Relaxed point defects in TbCuW2O8 (P-1)

Each is one defect in a periodic cell, named by the atoms that it adds and removes. Nearby atoms may have rearranged, and its site needn't be the most stable one. Unless it was free, the lattice is the bulk crystal's, which may come from another functional.

One interstitial B atom (BCu8O64Tb8W16, atomic moments summing to 1 μB), loosely relaxed in r2SCAN:
97
Lattice="7.0945 -7.2313 -0.0018 -0.5415 -1.0973 -11.703 10.1492 3.1111 -5.8593" pbc="T T T"
Cu 11.324 -0.451 -17.138
O 8.077 1.533 -16.4
O 12.104 -1.989 -16.143
W 13.343 -5.292 -15.837
O 14.062 -3.868 -14.971
O 10.042 0.282 -14.653
O 6.045 0.668 -14.622
Tb 6.632 -1.702 -14.387
O 9.148 -2.397 -14.332
Tb 13.602 -1.696 -14.311
W 9.833 -0.988 -13.445
O 11.608 -1.587 -13.265
O 11.134 -4.274 -13.152
O 4.579 -1.59 -13.233
O 15.422 -5.196 -13.047
O 8.49 -5.126 -13.008
O 8.004 -0.599 -12.905
Cu 11.976 -5.802 -12.285
O 6.535 -3.027 -12.171
O 13.535 -2.998 -12.243
W 4.751 -3.007 -11.99
W 11.773 -3.154 -11.82
O 10.064 0.223 -11.82
W 8.467 -6.294 -11.681
O 10.351 -6.964 -11.637
O 9.809 -2.37 -11.645
W 8.116 0.997 -11.599
O 2.801 -2.363 -11.545
Cu 15.169 -3.525 -11.331
Cu 8.154 -3.539 -11.249
O 6.346 0.823 -11.218
O 6.409 -6.091 -11.095
O 11.866 -1.532 -10.559
O 4.85 -4.341 -10.407
O 11.591 -4.164 -10.376
O 4.871 -1.665 -10.415
O 8.725 2.123 -10.282
B 5.853 -5.238 -10.161
O 8.887 -5.065 -10.237
O 1.308 -0.606 -10.168
O 8.264 -0.572 -10.186
W 10.029 -1.211 -9.997
W 3.064 -1.225 -9.867
Tb 6.235 -0.372 -9.055
O 10.701 0.214 -9.114
Tb 6.421 -7.795 -9.035
O 3.724 0.195 -8.989
O 6.16 -5.464 -8.815
O 13.814 -2.725 -8.776
O 9.862 -2.482 -8.8
O 6.961 -2.657 -8.75
O 2.836 -2.527 -8.703
Tb 10.397 2.379 -8.553
O 12.963 -5.444 -8.45
Tb 10.437 -4.814 -8.521
W 13.641 -4.005 -7.583
W 6.707 -3.904 -7.562
O 8.477 -4.72 -7.369
O 15.423 -4.649 -7.4
O 7.939 -7.396 -7.293
O 7.832 -0.108 -7.29
O 5.163 -1.048 -7.188
O 12.159 -1.012 -7.193
O 4.837 -3.681 -7.04
O 11.824 -3.641 -7.006
O 10.355 -6.14 -6.32
O 10.238 1.092 -6.343
Cu 1.523 -1.697 -6.231
Cu 8.548 -1.658 -6.204
W 8.582 -6.208 -6.017
O 13.923 -2.829 -5.952
W 8.476 1.028 -5.987
O 6.905 -2.808 -5.906
O 6.589 -5.407 -5.787
W 4.92 -2.053 -5.73
W 11.981 -2.03 -5.745
O 6.516 1.822 -5.737
Cu 4.903 0.64 -5.457
O 3.154 -2.175 -5.35
O 10.213 -2.154 -5.345
O 8.663 -4.629 -4.653
O 1.208 0.009 -4.552
O 8.251 0.008 -4.526
O 5.561 -0.927 -4.417
O 5.064 -3.602 -4.303
O 12.112 -3.581 -4.285
W 6.838 -4.238 -4.13
Tb 10.045 -3.465 -3.264
O 7.515 -2.806 -3.254
Tb 3.013 -3.375 -3.196
O 6.573 -5.458 -2.854
O 10.581 -5.784 -2.83
O 2.564 -1.295 -2.486
W 3.157 0.279 -1.564
O 4.734 -3.24 -1.375
O 8.346 -6.734 -1.118
Cu 5.62 -5.108 -1.102

One interstitial B atom (BCu8O64Tb8W16, charge +2, atomic moments summing to 0.9 μB), loosely relaxed in r2SCAN:
97
Lattice="7.0945 -7.2313 -0.0018 -0.5415 -1.0973 -11.703 10.1492 3.1111 -5.8593" pbc="T T T"
Cu 11.296 -0.423 -17.124
O 8.082 1.536 -16.4
O 12.105 -1.95 -16.156
W 13.355 -5.284 -15.817
O 14.112 -3.859 -14.967
Tb 16.547 -4.734 -14.856
O 10.026 0.269 -14.622
O 6.065 0.68 -14.61
O 9.105 -2.409 -14.284
Tb 6.65 -1.729 -14.309
Tb 13.54 -1.71 -14.316
W 9.798 -0.997 -13.406
O 4.584 -1.527 -13.254
O 11.574 -1.598 -13.233
O 11.098 -4.285 -13.143
O 15.428 -5.166 -12.983
O 8.45 -5.145 -13.005
O 7.992 -0.568 -12.866
Cu 11.912 -5.847 -12.247
O 13.49 -3.013 -12.226
O 6.544 -2.939 -12.176
W 4.718 -3.066 -11.961
O 10.176 -6.916 -11.787
W 11.73 -3.175 -11.809
O 10.057 0.214 -11.779
W 8.384 -6.15 -11.568
O 9.773 -2.374 -11.593
O 2.742 -2.297 -11.622
W 8.115 1.015 -11.546
Cu 15.155 -3.516 -11.356
O 6.34 0.867 -11.194
O 6.417 -6.082 -11.091
Cu 7.981 -3.336 -10.982
O 4.834 -1.602 -10.475
O 11.853 -1.56 -10.538
O 4.845 -4.371 -10.381
O 11.547 -4.197 -10.366
O 8.883 -4.985 -10.28
O 1.266 -0.516 -10.174
O 8.732 2.139 -10.231
B 5.849 -5.239 -10.136
O 8.257 -0.563 -10.143
W 10.028 -1.196 -9.962
W 3.03 -1.217 -9.937
Tb 6.201 -0.368 -9.079
O 3.69 0.228 -9.072
O 10.732 0.238 -9.106
O 6.227 -5.446 -8.808
O 6.998 -2.77 -8.846
O 13.816 -2.735 -8.782
O 2.818 -2.514 -8.766
O 9.862 -2.467 -8.755
Tb 10.344 2.385 -8.476
O 12.936 -5.447 -8.414
Tb 10.545 -4.813 -8.445
W 13.657 -4.007 -7.568
W 6.787 -3.939 -7.551
O 8.467 -4.722 -7.399
O 15.417 -4.653 -7.393
O 7.956 -7.403 -7.256
O 7.813 -0.11 -7.268
O 5.15 -1.114 -7.237
O 12.154 -1.014 -7.209
O 4.927 -3.755 -7.133
O 11.838 -3.641 -6.981
O 10.228 1.138 -6.359
O 10.353 -6.14 -6.299
Cu 8.639 -1.648 -6.31
Cu 1.507 -1.745 -6.224
O 6.99 -2.815 -6.027
O 13.935 -2.801 -5.968
W 8.587 -6.276 -5.947
W 8.464 1.009 -5.949
O 6.63 -5.446 -5.782
W 4.937 -2.088 -5.76
W 11.985 -2.005 -5.744
O 6.524 1.829 -5.722
Cu 4.925 0.616 -5.463
O 3.179 -2.217 -5.407
O 10.218 -2.161 -5.334
O 8.672 -4.655 -4.654
O 5.571 -0.971 -4.461
O 1.247 -0.035 -4.484
O 8.26 -0.002 -4.498
O 5.109 -3.658 -4.398
O 12.142 -3.539 -4.271
W 6.862 -4.292 -4.101
Tb 10.073 -3.456 -3.25
O 7.499 -2.831 -3.278
Tb 3.036 -3.507 -3.248
O 10.643 -5.794 -2.903
O 6.598 -5.473 -2.792
O 2.682 -1.296 -2.627
W 3.298 0.14 -1.74
O 4.648 -3.199 -1.441
O 8.603 -6.667 -1.168
Cu 5.503 -5.054 -1.136

One interstitial Cl atom (ClCu8O64Tb8W16, charge -1), loosely relaxed in r2SCAN:
97
Lattice="7.0945 -7.2313 -0.0018 -0.5415 -1.0973 -11.703 10.1492 3.1111 -5.8593" pbc="T T T"
Cu 11.289 -0.45 -17.105
O 15.068 -5.644 -16.318
O 11.906 -2.03 -16.086
W 13.194 -5.334 -15.776
O 13.87 -3.913 -14.901
O 10.013 0.352 -14.64
O 5.955 0.605 -14.589
Tb 6.629 -1.747 -14.377
O 9.15 -2.365 -14.335
Tb 13.7 -1.717 -14.348
W 9.861 -0.94 -13.46
O 4.569 -1.553 -13.285
O 11.616 -1.571 -13.268
O 11.121 -4.276 -13.152
O 15.377 -5.196 -13.032
O 8.504 -5.128 -12.882
O 8.005 -0.601 -12.886
O 6.36 -3.116 -12.5
O 13.524 -2.993 -12.207
Cu 11.816 -5.839 -12.134
W 4.627 -3.223 -11.975
Cu 8.174 -3.373 -11.846
W 11.764 -3.158 -11.832
O 3.146 0.143 -11.823
O 10.062 0.228 -11.817
O 2.765 -2.391 -11.656
O 9.815 -2.361 -11.654
Cu 4.81 -6.142 -11.557
W 8.078 0.986 -11.591
W 8.348 -6.299 -11.508
Cu 15.203 -3.556 -11.406
O 6.321 0.853 -11.195
O 6.586 -6.42 -11.09
O 4.349 -4.387 -10.614
O 11.827 -1.55 -10.566
O 4.89 -1.689 -10.541
O 11.575 -4.171 -10.375
O 8.717 2.101 -10.266
O 9.117 -5.408 -10.17
O 1.324 -0.708 -10.153
O 8.238 -0.583 -10.177
W 3.103 -1.277 -9.967
W 9.998 -1.205 -9.989
Cl 7.007 -3.732 -9.938
Tb 13.118 -0.378 -9.101
O 3.803 0.136 -9.073
O 10.669 0.232 -9.116
Tb 6.357 -7.604 -9.01
Tb 6.216 -0.407 -8.986
O 13.766 -2.703 -8.765
O 2.9 -2.561 -8.783
O 9.86 -2.482 -8.787
Tb 10.532 -4.876 -8.468
Tb 10.323 2.445 -8.485
O 12.966 -5.422 -8.419
O 5.844 -5.493 -8.303
O 7.133 -2.212 -7.96
W 6.721 -3.977 -7.572
W 13.632 -3.964 -7.56
O 8.455 -4.681 -7.37
O 7.941 -7.359 -7.282
O 15.408 -4.505 -7.333
O 7.887 0.126 -7.301
O 12.069 -1 -7.18
O 4.868 -3.554 -7.085
O 11.789 -3.637 -7
O 5.124 -0.918 -7.029
Cu 8.591 -1.758 -6.66
O 10.338 -6.12 -6.324
O 10.247 1.255 -6.315
Cu 1.532 -1.697 -6.222
W 8.575 -6.237 -5.948
O 13.802 -2.807 -5.905
W 8.482 1.12 -5.91
O 6.614 -5.435 -5.789
O 13.578 -5.392 -5.716
O 6.829 -2.939 -5.739
W 4.95 -2.078 -5.677
W 11.831 -2.019 -5.736
Cu 4.922 0.628 -5.463
O 10.051 -2.157 -5.436
O 3.17 -2.222 -5.334
O 8.658 -4.67 -4.66
O 8.263 -0.003 -4.55
O 1.231 -0.069 -4.53
O 5.008 -3.716 -4.273
O 11.978 -3.609 -4.301
O 5.549 -0.979 -4.322
W 6.796 -4.27 -4.104
Tb 9.952 -3.476 -3.21
O 7.548 -2.9 -3.194
O 10.615 -5.784 -2.959
O 6.651 -5.64 -2.992
O 2.641 -1.286 -2.646
W 3.356 0.137 -1.794
O 4.524 -3.13 -1.595
O 8.658 -6.703 -1.186

One interstitial Cl atom (ClCu8O64Tb8W16, charge +1), loosely relaxed in r2SCAN:
97
Lattice="7.0945 -7.2313 -0.0018 -0.5415 -1.0973 -11.703 10.1492 3.1111 -5.8593" pbc="T T T"
Cu 11.363 -0.425 -17.12
O 8.06 1.388 -16.272
O 12.168 -1.963 -16.104
W 13.369 -5.35 -15.786
O 14.063 -3.91 -14.94
O 10.115 0.353 -14.642
O 6.021 0.61 -14.598
Tb 6.7 -1.701 -14.37
O 9.225 -2.368 -14.32
W 9.933 -0.93 -13.451
O 11.315 -4.214 -13.264
O 4.638 -1.598 -13.345
O 11.685 -1.555 -13.239
O 15.412 -5.155 -12.996
O 8.959 -5.212 -12.889
O 8.075 -0.542 -12.938
O 6.75 -5.12 -12.388
Cu 8.11 -3.637 -12.243
O 13.572 -3.008 -12.147
O 6.516 -2.64 -12.133
Cu 11.67 -5.833 -12.026
W 8 -6.459 -11.821
W 11.803 -3.173 -11.841
W 4.778 -3.077 -11.757
O 3.028 0.124 -11.841
O 10.106 0.211 -11.807
O 9.795 -2.411 -11.683
O 2.856 -2.389 -11.618
W 8.092 0.974 -11.609
Cu 15.225 -3.52 -11.305
O 6.287 -6.906 -11.159
O 6.337 0.883 -11.229
O 11.859 -1.596 -10.542
O 4.842 -1.444 -10.527
O 11.521 -4.259 -10.428
O 4.725 -4.112 -10.332
O 1.255 -0.558 -10.264
O 8.746 2.078 -10.269
O 8.26 -0.611 -10.196
Cl 8.498 -4.912 -10.036
W 10.012 -1.261 -10.012
W 3.039 -1.117 -9.951
O 10.722 0.162 -9.131
O 3.662 0.302 -9.051
Tb 6.37 -7.664 -8.983
Tb 6.267 -0.389 -9.032
O 13.912 -2.708 -8.775
O 9.875 -2.507 -8.786
O 2.885 -2.439 -8.805
O 6.828 -2.686 -8.656
Tb 10.341 2.311 -8.605
O 5.992 -5.44 -8.367
O 13.015 -5.403 -8.44
Tb 3.585 -4.825 -8.447
Tb 10.63 -4.747 -8.34
W 13.761 -3.985 -7.58
W 6.705 -4.009 -7.509
O 15.508 -4.613 -7.37
O 8.003 -7.304 -7.272
O 8.491 -4.58 -7.272
O 7.884 -0.066 -7.305
O 5.156 -0.996 -7.154
O 12.233 -0.972 -7.167
O 4.865 -3.638 -6.952
O 11.953 -3.582 -6.987
O 10.287 1.138 -6.353
O 10.399 -6.052 -6.295
Cu 1.529 -1.671 -6.174
Cu 8.544 -1.721 -6.07
O 14.052 -2.765 -5.96
W 8.524 1.012 -5.97
W 8.626 -6.19 -5.939
O 6.92 -2.823 -5.869
O 6.571 1.846 -5.763
O 6.659 -5.419 -5.713
W 4.954 -2.029 -5.706
W 12.054 -1.982 -5.709
O 10.291 -2.109 -5.351
Cu 4.959 0.668 -5.439
O 3.195 -2.17 -5.315
O 8.72 -4.617 -4.615
O 8.312 -0.11 -4.586
O 1.305 -0.027 -4.517
O 5.618 -0.905 -4.401
O 12.167 -3.585 -4.348
O 5.121 -3.586 -4.249
W 6.877 -4.24 -4.064
Tb 10.151 -3.464 -3.253
Tb 3.054 -3.516 -3.245
O 7.604 -2.841 -3.159
O 10.695 -5.869 -2.995
O 6.655 -5.564 -2.938
O 2.698 -1.332 -2.586
W 3.474 0.098 -1.789
O 8.577 -6.727 -1.35
O 4.776 -3.207 -1.321
Cu 5.574 -4.82 -0.43

One interstitial Cl atom (ClCu8O64Tb8W16, atomic moments summing to 1 μB), loosely relaxed in r2SCAN:
97
Lattice="7.0945 -7.2313 -0.0018 -0.5415 -1.0973 -11.703 10.1492 3.1111 -5.8593" pbc="T T T"
Cu 11.288 -0.428 -17.083
O 15.058 -5.635 -16.325
O 11.904 -2.029 -16.101
W 13.171 -5.327 -15.781
O 13.854 -3.912 -14.906
O 10.009 0.338 -14.647
O 5.95 0.606 -14.601
Tb 6.626 -1.737 -14.366
Tb 13.677 -1.72 -14.36
O 9.139 -2.373 -14.328
W 9.856 -0.949 -13.459
O 4.562 -1.55 -13.29
O 11.611 -1.581 -13.276
O 11.122 -4.283 -13.151
O 15.376 -5.202 -13.037
O 8.491 -5.107 -12.856
O 8.003 -0.606 -12.882
O 6.354 -3.111 -12.491
O 13.529 -2.989 -12.217
Cu 11.82 -5.846 -12.129
W 4.615 -3.223 -11.98
Cu 8.151 -3.343 -11.812
W 11.769 -3.161 -11.837
O 3.14 0.15 -11.813
O 10.061 0.221 -11.82
O 2.765 -2.389 -11.655
O 9.814 -2.366 -11.65
Cu 4.806 -6.176 -11.557
W 8.082 0.987 -11.592
W 8.344 -6.293 -11.497
Cu 15.198 -3.565 -11.402
O 6.326 0.847 -11.189
O 6.583 -6.388 -11.062
O 4.363 -4.393 -10.622
O 11.833 -1.549 -10.573
O 4.889 -1.683 -10.545
O 11.58 -4.173 -10.38
O 8.726 2.104 -10.269
O 9.09 -5.384 -10.159
O 8.25 -0.583 -10.176
O 1.326 -0.707 -10.15
W 3.11 -1.272 -9.963
W 10.009 -1.207 -9.984
Cl 6.982 -3.655 -9.9
O 3.808 0.142 -9.072
O 10.679 0.23 -9.115
Tb 6.37 -7.645 -9.016
Tb 6.233 -0.402 -9.002
O 13.771 -2.699 -8.767
O 2.909 -2.56 -8.781
O 9.87 -2.48 -8.779
Tb 10.542 -4.876 -8.479
Tb 10.327 2.44 -8.484
O 12.973 -5.425 -8.425
O 5.858 -5.521 -8.314
O 7.226 -2.233 -7.96
W 6.708 -4.044 -7.562
W 13.631 -3.964 -7.566
O 8.462 -4.683 -7.368
O 7.948 -7.362 -7.279
O 15.408 -4.509 -7.335
O 7.92 0.101 -7.283
O 12.069 -0.996 -7.182
O 4.891 -3.565 -7.09
O 5.156 -0.939 -7.055
O 11.788 -3.633 -7.006
Cu 8.443 -1.841 -6.578
O 10.349 -6.135 -6.322
O 10.249 1.261 -6.298
Cu 1.512 -1.71 -6.218
W 8.589 -6.245 -5.95
O 13.789 -2.803 -5.909
W 8.487 1.137 -5.896
O 6.611 -5.422 -5.813
O 6.875 -2.93 -5.768
O 13.577 -5.39 -5.72
W 4.943 -2.066 -5.684
W 11.82 -2.012 -5.749
O 10.028 -2.126 -5.46
Cu 4.931 0.626 -5.468
O 3.17 -2.198 -5.355
O 8.658 -4.668 -4.664
O 8.278 -0.011 -4.561
O 1.233 -0.064 -4.529
O 5.03 -3.697 -4.314
O 11.958 -3.601 -4.311
O 5.564 -0.974 -4.342
W 6.812 -4.273 -4.102
Tb 2.976 -3.485 -3.25
Tb 9.953 -3.479 -3.184
O 7.542 -2.895 -3.196
O 6.65 -5.631 -2.989
O 10.605 -5.777 -2.95
O 2.638 -1.281 -2.643
W 3.348 0.142 -1.786
O 4.528 -3.131 -1.607
O 8.648 -6.694 -1.178

One interstitial Co atom (CoCu8O64Tb8W16, charge +3), loosely relaxed in r2SCAN:
97
Lattice="7.0945 -7.2313 -0.0018 -0.5415 -1.0973 -11.703 10.1492 3.1111 -5.8593" pbc="T T T"
Cu 11.324 -0.486 -17.222
O 8.019 1.519 -16.412
O 12.045 -1.982 -16.263
W 13.305 -5.349 -15.856
O 13.924 -3.911 -14.975
O 6.013 0.601 -14.675
O 10.032 0.328 -14.601
O 9.216 -2.39 -14.303
Tb 6.661 -1.769 -14.347
Tb 13.686 -1.706 -14.332
W 9.834 -0.952 -13.422
O 4.626 -1.605 -13.261
O 11.629 -1.599 -13.165
O 15.374 -5.175 -13.06
O 8.421 -5.17 -13.024
O 11.096 -4.321 -13.015
O 8.026 -0.589 -12.863
O 6.549 -3.063 -12.21
O 13.514 -3.034 -12.178
Cu 11.813 -5.815 -12.048
O 10.202 -7.012 -11.798
W 4.795 -3.182 -11.808
W 11.763 -3.125 -11.818
O 10.076 0.234 -11.756
W 8.195 -6.23 -11.609
O 2.787 -2.401 -11.618
W 8.092 1.054 -11.607
O 9.827 -2.326 -11.549
Cu 8.206 -3.523 -11.311
Cu 15.17 -3.502 -11.329
O 6.441 -6.348 -11.209
O 6.332 0.906 -11.198
O 4.853 -1.61 -10.567
O 4.569 -4.241 -10.394
O 11.921 -1.529 -10.361
O 8.883 -5.132 -10.283
O 8.738 2.155 -10.293
O 1.268 -0.576 -10.155
O 11.596 -3.961 -10.139
O 8.21 -0.541 -10.138
W 2.992 -1.274 -9.997
W 9.95 -1.052 -9.997
Tb 6.329 -7.643 -9.071
Tb 6.158 -0.478 -9.083
O 3.772 0.129 -9.129
O 10.684 0.324 -9.128
O 6.854 -2.778 -8.798
O 13.75 -2.8 -8.819
Co 11.841 -2.603 -8.788
O 2.83 -2.547 -8.801
O 9.93 -2.403 -8.756
Tb 10.358 -5.061 -8.504
O 5.938 -5.475 -8.438
O 12.998 -5.529 -8.447
W 13.732 -4.153 -7.579
W 6.666 -4.044 -7.592
O 8.417 -4.689 -7.407
O 15.471 -4.665 -7.437
O 12.085 -1.244 -7.436
O 7.921 -7.363 -7.294
O 7.849 -0.129 -7.28
O 11.762 -3.676 -7.213
O 5.153 -1.026 -7.179
O 4.838 -3.665 -7.019
O 10.335 -6.132 -6.367
O 10.254 1.121 -6.373
Cu 1.549 -1.693 -6.242
Cu 8.512 -1.703 -6.247
W 8.566 -6.253 -5.969
O 6.913 -2.865 -5.966
O 13.855 -2.879 -6.026
W 8.493 0.974 -5.966
W 11.919 -2.079 -5.757
O 6.51 1.793 -5.817
O 6.619 -5.45 -5.75
W 4.965 -2.062 -5.746
Cu 4.888 0.61 -5.473
O 10.168 -2.17 -5.397
O 3.197 -2.183 -5.348
O 8.694 -4.65 -4.697
O 1.283 -0.057 -4.535
O 8.307 -0.028 -4.514
O 12.052 -3.606 -4.409
O 5.609 -0.952 -4.421
O 5.114 -3.625 -4.308
W 6.866 -4.271 -4.124
O 7.594 -2.839 -3.277
Tb 9.995 -3.498 -3.243
Tb 3.174 -3.253 -3.211
O 10.701 -5.768 -2.912
O 6.677 -5.537 -2.918
O 2.663 -1.212 -2.583
Tb 0.279 -0.605 -2.63
W 3.444 0.19 -1.715
O 4.648 -3.183 -1.432
O 8.678 -6.705 -1.147
Cu 5.325 -4.79 -0.404

One interstitial Co atom (CoCu8O64Tb8W16, charge +1, atomic moments summing to 2 μB), loosely relaxed in r2SCAN:
97
Lattice="7.0945 -7.2313 -0.0018 -0.5415 -1.0973 -11.703 10.1492 3.1111 -5.8593" pbc="T T T"
Cu 11.313 -0.457 -17.161
O 8.036 1.521 -16.402
O 12.068 -2.008 -16.145
W 13.297 -5.329 -15.839
O 14.01 -3.91 -14.967
Tb 16.461 -4.617 -14.901
O 10.03 0.333 -14.65
O 6.026 0.615 -14.65
Tb 6.638 -1.699 -14.376
O 9.164 -2.369 -14.305
Tb 13.627 -1.737 -14.33
W 9.859 -0.936 -13.445
O 11.134 -4.261 -13.152
O 4.579 -1.567 -13.248
O 11.619 -1.576 -13.249
O 15.402 -5.189 -13.026
O 8.475 -5.096 -12.917
O 8.021 -0.583 -12.883
O 6.461 -2.985 -12.325
O 13.534 -3.017 -12.204
Cu 11.795 -5.838 -12.077
O 10.163 -6.997 -11.767
W 11.772 -3.158 -11.821
W 4.717 -3.137 -11.827
O 10.082 0.231 -11.805
Cu 8.202 -3.302 -11.749
O 2.787 -2.379 -11.595
O 9.835 -2.35 -11.621
W 8.112 1.01 -11.578
W 8.23 -6.219 -11.548
Cu 15.174 -3.529 -11.311
O 6.398 -6.314 -11.224
O 6.348 0.878 -11.198
O 4.849 -1.555 -10.534
O 11.861 -1.555 -10.529
O 11.528 -4.199 -10.388
O 4.653 -4.175 -10.317
O 8.758 2.13 -10.264
O 1.247 -0.587 -10.158
O 8.264 -0.568 -10.17
O 8.794 -5.145 -10.139
Co 6.705 -4.546 -10.127
W 10.034 -1.18 -9.961
W 3.022 -1.193 -9.939
Tb 6.218 -0.391 -9.072
O 3.707 0.226 -9.068
O 10.718 0.253 -9.102
O 6.853 -2.802 -8.828
O 13.828 -2.717 -8.776
O 2.854 -2.489 -8.767
O 9.85 -2.457 -8.771
O 12.953 -5.44 -8.463
Tb 10.49 -4.806 -8.469
Tb 10.361 2.446 -8.483
O 6.035 -5.529 -8.421
W 13.651 -4.01 -7.598
W 6.697 -4.037 -7.53
O 15.416 -4.633 -7.407
O 7.942 -7.358 -7.255
O 8.456 -4.654 -7.341
O 7.829 -0.094 -7.303
O 5.157 -1.06 -7.199
O 12.126 -1.015 -7.199
O 4.856 -3.69 -7.021
O 11.825 -3.64 -7.016
O 10.239 1.161 -6.37
O 10.355 -6.114 -6.33
Cu 1.539 -1.698 -6.229
Cu 8.543 -1.65 -6.246
O 6.929 -2.827 -5.958
O 13.893 -2.833 -5.958
W 8.476 1.025 -5.984
W 8.594 -6.241 -5.946
O 6.512 1.813 -5.768
O 6.621 -5.428 -5.736
W 4.942 -2.064 -5.739
W 11.934 -2.033 -5.747
Cu 4.917 0.622 -5.487
O 3.181 -2.19 -5.353
O 10.173 -2.162 -5.34
O 8.684 -4.633 -4.65
O 1.278 -0.024 -4.494
O 8.281 -0.009 -4.54
O 5.588 -0.934 -4.433
O 5.103 -3.614 -4.304
O 12.078 -3.601 -4.312
W 6.861 -4.258 -4.086
Tb 3.031 -3.476 -3.228
Tb 10.041 -3.45 -3.23
O 7.557 -2.823 -3.235
O 10.634 -5.778 -2.897
O 6.664 -5.518 -2.878
O 2.671 -1.273 -2.584
W 3.363 0.158 -1.725
O 4.598 -3.181 -1.405
O 8.627 -6.679 -1.151
Cu 5.333 -4.774 -0.539

One interstitial Co atom (CoCu8O64Tb8W16, charge -1), loosely relaxed in r2SCAN:
97
Lattice="7.0945 -7.2313 -0.0018 -0.5415 -1.0973 -11.703 10.1492 3.1111 -5.8593" pbc="T T T"
Cu 11.324 -0.464 -17.179
O 8.049 1.546 -16.379
O 12.027 -2.011 -16.125
W 13.31 -5.313 -15.807
O 14.042 -3.887 -14.949
O 10.02 0.359 -14.597
O 6.044 0.626 -14.626
O 9.165 -2.368 -14.357
Tb 6.668 -1.783 -14.367
W 9.861 -0.968 -13.45
O 4.612 -1.604 -13.286
O 11.637 -1.551 -13.279
O 11.121 -4.244 -13.194
O 8.438 -5.199 -13.054
O 15.419 -5.192 -13.02
O 8.015 -0.599 -12.896
O 6.538 -3.04 -12.218
O 13.54 -3.03 -12.25
Cu 11.753 -5.835 -12.12
O 10.17 -7.039 -11.838
W 4.771 -3.158 -11.843
W 11.775 -3.153 -11.844
O 10.062 0.191 -11.768
O 9.822 -2.379 -11.683
W 8.218 -6.242 -11.625
O 2.782 -2.396 -11.641
W 8.084 0.976 -11.597
Cu 15.229 -3.539 -11.42
O 6.456 -6.351 -11.214
Cu 8.111 -3.528 -11.166
O 6.317 0.893 -11.244
O 4.834 -1.533 -10.608
O 11.57 -4.258 -10.452
O 11.911 -1.613 -10.544
O 4.562 -4.192 -10.4
O 8.892 -5.163 -10.303
O 8.721 2.089 -10.271
O 1.25 -0.593 -10.187
O 8.148 -0.639 -10.162
W 3.004 -1.224 -10.017
W 10.019 -1.204 -10.037
Tb 6.069 -0.301 -9.067
O 3.716 0.204 -9.133
O 10.675 0.218 -9.109
Tb 6.332 -7.608 -9.044
Co 8.229 -2.286 -9.014
O 13.841 -2.704 -8.755
O 6.485 -2.576 -8.789
O 10.045 -2.627 -8.819
O 2.864 -2.501 -8.82
O 6.087 -5.388 -8.47
Tb 3.568 -4.799 -8.463
Tb 10.536 -4.839 -8.492
Tb 10.356 2.405 -8.51
O 12.931 -5.388 -8.436
W 6.816 -3.963 -7.588
W 13.674 -3.975 -7.559
O 8.554 -4.753 -7.355
O 15.423 -4.62 -7.394
O 7.966 -7.398 -7.29
O 7.786 -0.042 -7.266
O 12.148 -1.009 -7.191
O 5.115 -0.958 -7.123
O 4.858 -3.62 -7.033
O 11.84 -3.648 -6.978
Cu 8.627 -1.749 -6.595
O 10.232 1.144 -6.365
O 10.403 -6.176 -6.307
Cu 1.517 -1.715 -6.181
W 8.634 -6.269 -5.984
O 6.933 -2.852 -5.947
O 13.905 -2.803 -5.94
W 8.467 1.035 -5.946
O 6.657 -5.434 -5.797
W 4.942 -2.102 -5.76
W 11.917 -2.027 -5.74
O 6.519 1.837 -5.729
O 10.145 -2.165 -5.404
Cu 4.968 0.598 -5.427
O 3.182 -2.217 -5.336
O 8.712 -4.676 -4.674
O 1.243 -0.059 -4.525
O 8.272 -0.001 -4.52
O 5.615 -1.012 -4.403
O 5.104 -3.673 -4.312
O 12.092 -3.581 -4.295
W 6.867 -4.296 -4.142
O 7.573 -2.866 -3.268
Tb 3.041 -3.511 -3.245
Tb 10.024 -3.467 -3.239
O 10.669 -5.827 -2.955
O 6.677 -5.575 -2.951
O 2.687 -1.314 -2.629
W 3.389 0.117 -1.77
O 4.667 -3.181 -1.456
O 8.649 -6.744 -1.205
Cu 5.36 -4.735 -0.387
